Relaxed structures: Fm-3m CaSe(100) on Fm-3m CaS(100)

1 cell of CaSe(100) on 1 of CaS(100), with [01-1] along [011]; the film is strained by −4.0% and −4.0% in the plane and +1.3% along its normal. The learned potential PET-MAD placed the film on the substrate, for up to three pairs of terminations. DFT then relaxed up to 6 Å on each side of the interface, with the rest of the substrate held and the rest of the film rigid, and the same atoms of each slab alone.

The interface (14 Ca, 7 S and 7 Se atoms), relaxed in r2SCAN+rVV10:
28
Lattice="4.0193 0 0 0 4.0193 0 0 0 51.2" pbc="T T F"
S 2.013 2.008 6.622
Ca 0.003 4.017 6.703
Ca 2.012 2.009 9.462
S 0.001 4.019 9.497
Ca 0 0 12.319
S 2.01 2.01 12.319
S 0 0 15.162
Ca 2.01 2.01 15.162
Ca 0 0 18.004
S 2.01 2.01 18.004
S 4.019 0 20.837
Ca 2.01 2.008 20.839
S 2.01 2.008 23.68
Ca 0.001 4.016 23.655
Ca 2.009 2.006 26.553
Se 0 4.016 26.596
Se 2.009 2.006 29.561
Ca 4.019 4.014 29.57
Ca 2.008 2.004 32.549
Se 4.018 4.014 32.549
Se 2.008 2.004 35.548
Ca 4.018 4.014 35.548
Ca 2.008 2.004 38.546
Se 4.018 4.014 38.546
Se 2.008 2.004 41.516
Ca 4.018 4.014 41.556
Ca 2.009 2.004 44.448
Se 0 4.013 44.578

The strained slab of Fm-3m CaSe(100) alone (7 Ca and 7 Se atoms), relaxed in r2SCAN+rVV10:
14
Lattice="4.0193 0 0 0 4.0193 0 0 0 32" pbc="T T F"
Se 4.017 4.012 6.973
Ca 2.007 2.003 7.101
Se 2.006 2.003 10.031
Ca 4.015 4.012 9.986
Ca 2.008 2.004 12.998
Se 4.018 4.014 12.998
Se 2.008 2.004 15.996
Ca 4.018 4.014 15.996
Ca 2.008 2.004 18.995
Se 4.018 4.014 18.995
Se 2.008 2.004 21.964
Ca 4.018 4.014 22.005
Ca 2.009 2.004 24.896
Se 0 4.013 25.027
